Relaxed crystal structures

Sr3Sn2Se5 (C2/m), relaxed in r2SCAN+rVV10:
{"group": "I2/m", "cell": {"a": 9.737, "b": 6.147, "c": 9.755, "beta": 90.02}, "sites": [["Sr", "2a", 0, 0, 0], ["Sr", "4i", 0.599, 0, 0.8006], ["Sn", "4i", 0.7992, 0, 0.398], ["Se", "2b", 0, 0.5, 0], ["Se", "4i", 0.2986, 0, 0.8957], ["Se", "4i", 0.097, 0, 0.3039]]}

Sr3Sn2Se5 (P-1), relaxed in r2SCAN+rVV10:
{"group": "P-1", "cell": {"a": 7.582, "b": 6.231, "c": 7.583, "alpha": 65.62, "beta": 79.94, "gamma": 65.4}, "sites": [["Sr", "1a", 0, 0, 0], ["Sr", "2i", 0.3968, 0.1995, 0.2037], ["Sn", "2i", 0.2059, 0.6117, 0.6064], ["Se", "1c", 0, 0.5, 0], ["Se", "2i", 0.2007, 0.0558, 0.6026], ["Se", "2i", 0.4043, 0.6953, 0.2044]]}

ThSnSe3 (Cmcm), relaxed in r2SCAN+rVV10:
{"group": "Cmcm", "cell": {"a": 4.078, "b": 14.083, "c": 9.625}, "sites": [["Th", "4c", 0, 0.7499, 0.25], ["Sn", "4a", 0, 0, 0], ["Se", "4c", 0, 0.1053, 0.25], ["Se", "8f", 0, 0.3465, 0.0627]]}

Sr3Sn2Se5 (C2), relaxed in r2SCAN+rVV10:
{"group": "C2", "cell": {"a": 13.79, "b": 6.21, "c": 9.741, "beta": 134.9}, "sites": [["Sr", "2a", 0, 0, 0], ["Sr", "4c", 0.1993, 0.0002, 0.7969], ["Sn", "4c", 0.0957, 0.5167, 0.395], ["Se", "2a", 0, 0.5015, 0], ["Se", "4c", 0.102, 0.9636, 0.4005], ["Se", "4c", 0.1964, 0.5027, 0.7953]]}

Sr3Sn2Se5 (C2/m), relaxed in r2SCAN+rVV10:
{"group": "C2/m", "cell": {"a": 14.485, "b": 4.357, "c": 10.682, "beta": 119.63}, "sites": [["Sr", "2a", 0, 0, 0], ["Sr", "4i", 0.4009, 0, 0.5995], ["Sn", "4i", 0.2009, 0, 0.8018], ["Se", "2c", 0, 0, 0.5], ["Se", "4i", 0.2012, 0, 0.2978], ["Se", "4i", 0.3955, 0, 0.097]]}

Sr3Sn2Se5 (C2/m), relaxed in r2SCAN+rVV10:
{"group": "C2/m", "cell": {"a": 7.556, "b": 21.766, "c": 7.547, "beta": 109.52}, "sites": [["Sr", "2a", 0, 0, 0], ["Sr", "4g", 0, 0.201, 0], ["Sr", "2d", 0, 0.5, 0.5], ["Sr", "4h", 0, 0.101, 0.5], ["Sn", "4g", 0, 0.3991, 0], ["Sn", "4h", 0, 0.2993, 0.5], ["Se", "4i", 0.7452, 0, 0.2439], ["Se", "8j", 0.7476, 0.1998, 0.2528], ["Se", "8j", 0.7547, 0.3986, 0.2502]]}

Sr3Sn2Se5 (P1), relaxed in r2SCAN+rVV10:
{"group": "P1", "cell": {"a": 6.206, "b": 8.742, "c": 11.584, "alpha": 79.05, "beta": 74.53, "gamma": 89.88}, "sites": [["Sr", "1a", 0, 0, 0], ["Sr", "1a", 0.0045, 0.4998, 0.994], ["Sr", "1a", 0.2045, 0.6005, 0.5941], ["Sr", "1a", 0.4045, 0.1991, 0.1963], ["Sr", "1a", 0.6048, 0.8032, 0.7934], ["Sr", "1a", 0.8058, 0.4001, 0.396], ["Sn", "1a", 0.1767, 0.0981, 0.605], ["Sn", "1a", 0.3747, 0.697, 0.2122], ["Sn", "1a", 0.6072, 0.2965, 0.8091], ["Sn", "1a", 0.8169, 0.8947, 0.4058], ["Se", "1a", 0.0696, 0.2946, 0.7923], ["Se", "1a", 0.1044, 0.808, 0.792], ["Se", "1a", 0.2792, 0.8929, 0.3909], ["Se", "1a", 0.3071, 0.41, 0.3908], ["Se", "1a", 0.5066, 0.0125, 0.9881], ["Se", "1a", 0.5105, 0.4911, 0.9839], ["Se", "1a", 0.7077, 0.6107, 0.5896], ["Se", "1a", 0.7464, 0.0915, 0.588], ["Se", "1a", 0.906, 0.2052, 0.1936], ["Se", "1a", 0.9432, 0.6967, 0.1944]]}
